Relaxed structures from a DFT study of Bi on Ge's site at the 30° Shockley partial in Ge (Fd-3m)

They can include metastable forms and reference structures, such as a clean host or a free molecule. Learned potentials proposed many of the starting structures, and made any amorphous part.

The defect in the dipole's cell (BiGe575, charge +1), relaxed in r2SCAN:
576
Lattice="21.4749 -19.7064 0.976 20.3655 19.7064 -0.8394 0 0 16.0607" pbc="T T T"
Ge 12.521 9.409 -0.335
Ge 28.772 10.255 -0.282
Ge 17.227 6.142 -0.162
Ge 26.492 6.966 -0.193
Ge 26.472 9.415 -0.199
Ge 14.859 10.225 -0.211
Ge 14.896 12.695 -0.185
Ge 21.94 2.861 -0.056
Ge 17.279 3.684 -0.095
Ge 24.241 3.688 -0.084
Ge 24.187 6.142 -0.138
Ge 19.547 6.957 -0.134
Ge 19.529 9.415 -0.147
Ge 21.848 10.234 -0.145
Ge 21.857 12.692 -0.113
Ge 17.232 13.515 -0.12
Ge 24.171 13.513 -0.142
Ge 24.209 15.97 -0.074
Ge 17.296 15.976 -0.039
Ge 19.633 16.809 -0.017
Ge 19.742 -0.417 0.084
Ge 15.199 0.401 0.071
Ge 22.039 0.406 0.059
Ge 12.935 -0.432 0.152
Ge 12.969 -2.902 0.285
Ge 26.87 -2.853 0.266
Ge 29.282 -6.992 0.426
Bi 31.696 -3.575 0.396
Ge 10.748 -6.303 0.459
Ge 31.661 -6.313 0.54
Ge 10.741 -3.897 0.458
Ge 8.411 -7.021 0.584
Ge 6.144 -2.896 0.703
Ge 34.289 -2.76 0.922
Ge 6.205 -0.411 0.879
Ge 3.949 0.426 0.978
Ge 41.3 -0.425 1.113
Ge 39.017 0.421 1.175
Ge 4.233 2.884 1.204
Ge 6.603 3.681 1.283
Ge 34.304 -0.32 1.361
Ge 6.646 6.147 1.37
Ge 34.569 3.772 1.497
Ge 34.586 6.211 1.539
Ge 8.997 6.927 1.582
Ge 32.263 3.003 1.716
Ge 13.716 6.129 1.749
Ge 29.958 7.014 1.67
Ge 29.944 9.452 1.694
Ge 11.355 10.228 1.656
Ge 9.6 -0.656 1.793
Ge 11.435 2.806 1.753
Ge 13.756 3.664 1.832
Ge 27.665 6.161 1.802
Ge 16.043 6.953 1.83
Ge 16.035 9.417 1.812
Ge 25.314 10.229 1.818
Ge 25.315 12.678 1.845
Ge 18.457 2.861 1.937
Ge 25.414 2.871 1.923
Ge 20.769 3.681 1.94
Ge 27.706 3.708 1.856
Ge 20.713 6.137 1.883
Ge 23.025 6.956 1.871
Ge 23.004 9.41 1.859
Ge 18.363 10.234 1.858
Ge 18.382 12.696 1.893
Ge 20.708 13.517 1.906
Ge 30.079 -0.354 2.027
Ge 25.544 0.415 2.016
Ge 20.761 15.975 1.983
Ge 23.082 16.807 1.959
Ge 16.285 -0.422 2.132
Ge 23.246 -0.416 2.057
Ge 11.749 0.379 2.132
Ge 18.584 0.407 2.089
Ge 18.768 -16.812 2.194
Ge 21.091 -15.985 2.173
Ge 21.139 -13.526 2.248
Ge 21.06 -3.691 2.206
Ge 16.419 -2.877 2.223
Ge 23.37 -2.87 2.212
Ge 16.528 -12.685 2.306
Ge 23.465 -12.711 2.264
Ge 16.525 -10.235 2.332
Ge 23.477 -10.249 2.296
Ge 18.836 -9.419 2.292
Ge 25.806 -9.439 2.345
Ge 18.81 -6.966 2.278
Ge 25.787 -6.974 2.323
Ge 14.172 -6.166 2.345
Ge 21.122 -6.147 2.267
Ge 14.127 -3.712 2.29
Ge 28.04 -3.691 2.328
Ge 28.118 -6.157 2.414
Ge 9.582 -3.012 2.433
Ge 32.247 0.646 2.369
Ge 30.491 -10.294 2.516
Ge 11.896 -9.459 2.456
Ge 11.882 -7.021 2.479
Ge 30.317 -2.761 2.543
Ge 32.866 -6.997 2.617
Ge 7.256 -6.217 2.611
Ge 7.278 -3.779 2.656
Ge 35.211 -6.183 2.791
Ge 7.58 0.372 2.803
Ge 35.302 -3.719 2.937
Ge 37.653 -2.893 2.97
Ge 2.834 -0.427 2.979
Ge 0.551 0.417 3.042
Ge 37.908 -0.431 3.182
Ge 35.661 0.429 3.296
Ge 7.802 2.819 3.273
Ge 35.709 2.908 3.458
Ge 10.177 6.072 3.627
Ge 33.431 7.015 3.567
Ge 10.173 3.576 3.687
Ge 31.1 3.89 3.69
Ge 31.094 6.296 3.689
Ge 12.515 6.92 3.732
Ge 12.525 9.401 3.694
Ge 28.789 10.238 3.732
Ge 26.504 6.971 3.819
Ge 26.478 9.421 3.814
Ge 14.858 10.23 3.809
Ge 14.884 12.702 3.845
Ge 14.95 2.85 3.884
Ge 28.864 2.913 3.867
Ge 17.271 3.676 3.923
Ge 24.249 3.687 3.929
Ge 17.22 6.136 3.855
Ge 24.199 6.142 3.874
Ge 19.541 6.955 3.881
Ge 19.528 9.414 3.867
Ge 21.847 10.235 3.87
Ge 21.864 12.693 3.901
Ge 17.224 13.515 3.905
Ge 24.181 13.515 3.871
Ge 24.23 15.973 3.936
Ge 28.893 0.448 4.008
Ge 21.948 2.863 3.957
Ge 17.295 15.976 4.003
Ge 19.625 16.809 4.012
Ge 19.791 -0.414 4.086
Ge 26.634 -0.409 4.075
Ge 15.073 0.398 4.12
Ge 22.088 0.409 4.062
Ge 22.222 -16.817 4.173
Ge 17.646 -15.971 4.229
Ge 24.562 -15.989 4.196
Ge 17.59 -3.697 4.23
Ge 24.539 -3.697 4.248
Ge 19.891 -2.87 4.202
Ge 12.766 -0.458 4.231
Ge 17.675 -13.516 4.294
Ge 24.619 -13.528 4.275
Ge 19.99 -12.699 4.266
Ge 26.959 -12.72 4.342
Ge 19.992 -10.242 4.296
Ge 15.368 -9.421 4.349
Ge 22.312 -9.427 4.3
Ge 15.344 -6.972 4.341
Ge 22.287 -6.969 4.284
Ge 24.608 -6.155 4.315
Ge 17.649 -6.15 4.286
Ge 12.97 -2.905 4.307
Ge 26.848 -2.859 4.295
Ge 13.068 -10.261 4.431
Ge 26.982 -10.25 4.367
Ge 29.329 -6.958 4.446
Ge 29.323 -9.442 4.492
Ge 10.7 -6.173 4.484
Ge 10.683 -3.711 4.49
Ge 31.7 -3.61 4.513
Ge 8.408 -7.021 4.6
Ge 31.667 -6.107 4.551
Ge 6.188 -2.926 4.708
Ge 6.402 -0.46 4.824
Ge 34.089 -2.845 4.897
Ge 4.101 0.407 4.942
Ge 32.315 0.642 4.932
Ge 41.237 -0.425 5.177
Ge 4.257 2.875 5.207
Ge 34.457 -0.41 5.261
Ge 38.953 0.419 5.254
Ge 6.618 3.675 5.278
Ge 6.658 6.146 5.373
Ge 34.587 3.787 5.483
Ge 32.293 2.997 5.598
Ge 34.592 6.221 5.55
Ge 9.003 6.932 5.591
Ge 29.952 7.021 5.736
Ge 29.943 9.457 5.736
Ge 11.347 10.262 5.66
Ge 11.405 2.788 5.784
Ge 13.706 6.114 5.772
Ge 27.658 6.169 5.826
Ge 16.036 6.945 5.847
Ge 16.033 9.41 5.827
Ge 25.313 10.227 5.832
Ge 30.264 -0.359 5.922
Ge 18.462 2.862 5.948
Ge 25.408 2.873 5.947
Ge 13.739 3.644 5.854
Ge 27.697 3.718 5.869
Ge 20.716 6.137 5.894
Ge 23.027 6.956 5.88
Ge 23.003 9.409 5.872
Ge 18.363 10.228 5.873
Ge 18.387 12.689 5.905
Ge 25.31 12.675 5.866
Ge 20.712 13.515 5.918
Ge 20.771 3.682 5.952
Ge 20.774 15.973 5.995
Ge 23.096 16.808 5.968
Ge 16.323 -0.424 6.096
Ge 23.218 -0.416 6.105
Ge 18.611 0.408 6.07
Ge 25.507 0.417 6.078
Ge 18.76 -16.813 6.221
Ge 21.085 -15.983 6.197
Ge 21.054 -3.692 6.226
Ge 16.422 -2.879 6.228
Ge 23.361 -2.87 6.232
Ge 21.135 -13.524 6.267
Ge 16.534 -12.68 6.316
Ge 23.461 -12.703 6.283
Ge 16.526 -10.232 6.347
Ge 23.479 -10.242 6.312
Ge 18.837 -9.418 6.309
Ge 18.808 -6.965 6.298
Ge 25.8 -6.962 6.336
Ge 21.119 -6.147 6.285
Ge 14.132 -3.715 6.311
Ge 28.095 -3.664 6.327
Ge 11.574 0.353 6.255
Ge 11.897 -9.462 6.442
Ge 25.811 -9.428 6.361
Ge 11.886 -7.026 6.442
Ge 14.178 -6.168 6.353
Ge 28.132 -6.135 6.417
Ge 30.428 -2.796 6.41
Ge 30.495 -10.287 6.528
Ge 32.843 -6.956 6.601
Ge 7.249 -6.223 6.632
Ge 9.551 -3.001 6.581
Ge 7.257 -3.787 6.704
Ge 35.187 -6.161 6.815
Ge 35.234 -3.691 6.921
Ge 2.905 -0.424 6.937
Ge 7.394 0.411 6.927
Ge 37.595 -2.884 6.982
Ge 0.62 0.418 7.013
Ge 37.75 -0.414 7.244
Ge 9.53 -0.649 7.257
Ge 7.766 2.843 7.306
Ge 35.45 0.454 7.364
Ge 35.659 2.921 7.476
Ge 10.169 6.079 7.644
Ge 33.433 7.018 7.581
Ge 10.155 3.586 7.708
Ge 31.154 3.708 7.686
Ge 31.139 6.17 7.694
Ge 12.507 6.932 7.744
Ge 12.518 9.416 7.695
Ge 28.771 10.256 7.748
Ge 26.489 6.973 7.836
Ge 26.471 9.42 7.83
Ge 14.857 10.232 7.819
Ge 14.886 12.702 7.846
Ge 29.065 0.456 7.941
Ge 14.967 2.846 7.895
Ge 28.865 2.904 7.867
Ge 17.279 3.683 7.936
Ge 24.238 3.69 7.944
Ge 17.228 6.141 7.869
Ge 24.186 6.144 7.891
Ge 19.548 6.956 7.896
Ge 19.531 9.414 7.883
Ge 21.849 10.233 7.886
Ge 21.858 12.69 7.918
Ge 17.225 13.516 7.911
Ge 24.173 13.513 7.889
Ge 21.938 2.862 7.974
Ge 17.287 15.977 7.992
Ge 24.214 15.969 7.957
Ge 19.627 16.809 8.014
Ge 19.739 -0.417 8.113
Ge 26.759 -0.407 8.053
Ge 15.2 0.399 8.101
Ge 22.036 0.407 8.087
Ge 22.239 -16.816 8.182
Ge 17.619 -15.979 8.248
Ge 24.577 -15.99 8.201
Ge 17.578 -3.695 8.247
Ge 19.877 -2.871 8.218
Ge 12.935 -0.433 8.182
Ge 17.663 -13.521 8.312
Ge 24.627 -13.529 8.283
Ge 19.982 -12.703 8.283
Ge 19.993 -10.244 8.312
Ge 22.313 -9.426 8.316
Ge 22.293 -6.967 8.298
Ge 17.637 -6.149 8.304
Ge 24.615 -6.149 8.325
Ge 24.557 -3.689 8.253
Ge 12.97 -2.903 8.316
Ge 26.878 -2.86 8.289
Ge 26.968 -12.725 8.351
Ge 26.986 -10.253 8.379
Ge 13.05 -10.242 8.448
Ge 15.361 -9.427 8.365
Ge 15.332 -6.977 8.359
Ge 29.324 -9.437 8.503
Ge 29.327 -6.952 8.454
Ge 10.748 -6.302 8.489
Ge 10.741 -3.897 8.489
Ge 31.673 -3.596 8.485
Ge 8.411 -7.02 8.614
Ge 31.662 -6.094 8.56
Ge 6.148 -2.896 8.733
Ge 34.042 -2.829 8.92
Ge 6.206 -0.411 8.909
Ge 3.951 0.428 9.008
Ge 41.298 -0.425 9.145
Ge 39.015 0.42 9.207
Ge 4.236 2.886 9.234
Ge 6.605 3.684 9.313
Ge 34.265 -0.38 9.38
Ge 6.649 6.151 9.399
Ge 34.565 3.775 9.526
Ge 34.585 6.213 9.569
Ge 8.998 6.934 9.61
Ge 32.258 3.01 9.742
Ge 29.956 7.017 9.698
Ge 29.943 9.455 9.723
Ge 11.348 10.261 9.672
Ge 9.601 -0.656 9.824
Ge 11.436 2.806 9.783
Ge 13.717 6.126 9.774
Ge 27.662 6.169 9.828
Ge 16.035 9.419 9.839
Ge 25.315 10.229 9.85
Ge 13.757 3.662 9.86
Ge 27.7 3.719 9.876
Ge 20.714 6.137 9.914
Ge 16.043 6.955 9.859
Ge 23.026 6.956 9.901
Ge 23.005 9.41 9.89
Ge 18.363 10.234 9.887
Ge 18.381 12.695 9.919
Ge 25.316 12.678 9.876
Ge 20.707 13.517 9.935
Ge 30.09 -0.381 10.034
Ge 25.539 0.417 10.035
Ge 18.458 2.861 9.968
Ge 25.412 2.873 9.95
Ge 20.769 3.681 9.971
Ge 20.765 15.975 10.007
Ge 23.085 16.807 9.987
Ge 23.242 -0.415 10.083
Ge 18.583 0.407 10.12
Ge 18.768 -16.814 10.225
Ge 21.091 -15.985 10.204
Ge 21.054 -3.691 10.232
Ge 23.361 -2.869 10.23
Ge 16.285 -0.423 10.163
Ge 11.75 0.379 10.163
Ge 21.139 -13.527 10.278
Ge 16.527 -12.684 10.336
Ge 23.465 -12.709 10.294
Ge 23.478 -10.248 10.325
Ge 18.836 -9.419 10.322
Ge 18.809 -6.966 10.308
Ge 25.792 -6.971 10.35
Ge 21.121 -6.147 10.296
Ge 14.127 -3.712 10.321
Ge 28.075 -3.682 10.338
Ge 16.418 -2.877 10.254
Ge 16.524 -10.235 10.362
Ge 25.808 -9.435 10.373
Ge 14.172 -6.165 10.376
Ge 28.12 -6.148 10.428
Ge 30.394 -2.813 10.394
Ge 32.241 0.653 10.374
Ge 30.494 -10.286 10.539
Ge 11.896 -9.456 10.486
Ge 11.881 -7.019 10.51
Ge 9.584 -3.012 10.463
Ge 32.848 -6.957 10.602
Ge 7.257 -6.218 10.642
Ge 7.28 -3.78 10.687
Ge 35.194 -6.166 10.818
Ge 7.581 0.372 10.833
Ge 35.243 -3.698 10.908
Ge 37.614 -2.893 10.983
Ge 2.836 -0.427 11.008
Ge 0.553 0.417 11.07
Ge 37.896 -0.434 11.208
Ge 35.639 0.406 11.304
Ge 7.802 2.819 11.302
Ge 35.7 2.892 11.479
Ge 33.43 7.018 11.595
Ge 10.173 3.577 11.716
Ge 31.098 3.896 11.715
Ge 10.178 6.073 11.653
Ge 31.092 6.301 11.718
Ge 12.526 9.401 11.699
Ge 12.516 6.921 11.752
Ge 26.479 9.421 11.846
Ge 14.857 10.234 11.835
Ge 28.789 10.238 11.763
Ge 14.95 2.85 11.914
Ge 28.859 2.921 11.878
Ge 17.22 6.136 11.885
Ge 24.199 6.142 11.905
Ge 19.542 6.955 11.912
Ge 26.504 6.971 11.85
Ge 19.528 9.414 11.897
Ge 21.847 10.234 11.9
Ge 14.881 12.708 11.862
Ge 21.864 12.693 11.93
Ge 17.222 13.516 11.931
Ge 24.182 13.515 11.901
Ge 28.876 0.459 11.986
Ge 21.948 2.863 11.988
Ge 17.272 3.676 11.953
Ge 24.25 3.687 11.958
Ge 17.293 15.977 12.002
Ge 24.23 15.973 11.966
Ge 19.625 16.809 12.029
Ge 19.791 -0.414 12.116
Ge 26.624 -0.405 12.097
Ge 22.087 0.409 12.09
Ge 22.223 -16.817 12.202
Ge 24.562 -15.989 12.226
Ge 19.891 -2.869 12.232
Ge 15.073 0.398 12.151
Ge 17.637 -15.977 12.256
Ge 17.672 -13.52 12.323
Ge 24.619 -13.528 12.305
Ge 19.987 -12.702 12.295
Ge 19.991 -10.244 12.326
Ge 22.31 -9.429 12.328
Ge 22.285 -6.971 12.313
Ge 24.606 -6.157 12.338
Ge 17.649 -6.15 12.317
Ge 17.591 -3.697 12.261
Ge 24.528 -3.699 12.26
Ge 12.971 -2.905 12.338
Ge 26.832 -2.857 12.28
Ge 12.767 -0.458 12.261
Ge 26.959 -12.72 12.371
Ge 26.982 -10.25 12.395
Ge 15.367 -9.42 12.379
Ge 15.344 -6.971 12.371
Ge 31.699 -3.609 12.444
Ge 13.068 -10.259 12.461
Ge 29.323 -9.443 12.517
Ge 29.327 -6.959 12.459
Ge 10.7 -6.173 12.515
Ge 10.684 -3.711 12.522
Ge 8.408 -7.022 12.631
Ge 31.665 -6.106 12.564
Ge 6.189 -2.926 12.739
Ge 34.08 -2.841 12.914
Ge 6.402 -0.46 12.854
Ge 32.313 0.655 12.936
Ge 4.101 0.405 12.972
Ge 41.235 -0.426 13.202
Ge 4.256 2.874 13.237
Ge 34.445 -0.409 13.288
Ge 38.95 0.419 13.275
Ge 6.617 3.673 13.307
Ge 6.656 6.142 13.402
Ge 34.586 3.788 13.504
Ge 32.291 3.003 13.623
Ge 34.592 6.222 13.577
Ge 9.003 6.927 13.619
Ge 11.356 10.233 13.676
Ge 11.404 2.788 13.813
Ge 13.704 6.116 13.797
Ge 29.953 7.019 13.768
Ge 29.943 9.456 13.768
Ge 30.232 -0.288 13.911
Ge 13.738 3.646 13.882
Ge 27.701 3.711 13.895
Ge 20.716 6.137 13.925
Ge 27.66 6.164 13.856
Ge 16.035 6.945 13.875
Ge 23.028 6.955 13.912
Ge 16.032 9.411 13.852
Ge 23.003 9.409 13.903
Ge 18.362 10.229 13.902
Ge 25.313 10.226 13.864
Ge 18.387 12.69 13.931
Ge 25.309 12.674 13.897
Ge 20.712 13.515 13.947
Ge 18.462 2.862 13.979
Ge 25.409 2.873 13.976
Ge 20.772 3.682 13.983
Ge 20.769 15.974 14.018
Ge 23.093 16.808 13.995
Ge 16.323 -0.423 14.128
Ge 23.217 -0.417 14.134
Ge 18.612 0.408 14.101
Ge 25.504 0.418 14.104
Ge 18.758 -16.813 14.247
Ge 21.083 -15.984 14.226
Ge 30.283 -2.727 14.191
Ge 21.133 -13.525 14.296
Ge 16.534 -12.68 14.345
Ge 23.46 -12.706 14.312
Ge 23.475 -10.245 14.341
Ge 18.837 -9.418 14.339
Ge 18.808 -6.965 14.328
Ge 21.12 -6.148 14.315
Ge 14.134 -3.715 14.342
Ge 21.057 -3.692 14.255
Ge 28.015 -3.68 14.329
Ge 16.424 -2.878 14.26
Ge 23.366 -2.871 14.257
Ge 11.574 0.353 14.286
Ge 16.527 -10.231 14.377
Ge 25.807 -9.435 14.389
Ge 25.792 -6.969 14.365
Ge 14.178 -6.168 14.384
Ge 28.127 -6.15 14.432
Ge 11.897 -9.462 14.473
Ge 11.886 -7.027 14.473
Ge 30.493 -10.293 14.552
Ge 32.861 -6.992 14.592
Ge 9.55 -3.001 14.613
Ge 7.249 -6.224 14.663
Ge 7.256 -3.788 14.735
Ge 35.196 -6.169 14.848
Ge 35.279 -3.694 14.911
Ge 37.629 -2.882 14.996
Ge 2.903 -0.425 14.966
Ge 0.618 0.416 15.04
Ge 7.393 0.41 14.957
Ge 9.529 -0.649 15.288
Ge 37.755 -0.412 15.269
Ge 7.765 2.842 15.336
Ge 35.458 0.471 15.375
Ge 35.663 2.935 15.499
Ge 33.434 7.015 15.611
Ge 10.155 3.584 15.738
Ge 31.159 3.703 15.718
Ge 10.168 6.078 15.674
Ge 31.141 6.167 15.726
Ge 12.508 6.926 15.774
Ge 14.965 2.849 15.926
Ge 28.868 2.903 15.901
Ge 29.056 0.453 15.975
Ge 26.75 -0.403 16.084
Ge 22.236 -16.819 16.211
Ge 24.573 -15.995 16.23
Ge 19.883 -2.871 16.25
Ge 17.623 -15.975 16.276
Ge 17.664 -13.518 16.341
Ge 24.621 -13.535 16.313
Ge 19.983 -12.702 16.313
Ge 19.993 -10.243 16.342
Ge 22.313 -9.426 16.346
Ge 22.292 -6.967 16.329
Ge 17.638 -6.15 16.334
Ge 17.582 -3.694 16.278
Ge 24.552 -3.691 16.286
Ge 26.961 -12.739 16.381
Ge 26.972 -10.27 16.409
Ge 15.361 -9.428 16.396
Ge 15.333 -6.977 16.389
Ge 24.615 -6.151 16.356
Ge 13.051 -10.244 16.478
Ge 29.31 -9.472 16.533
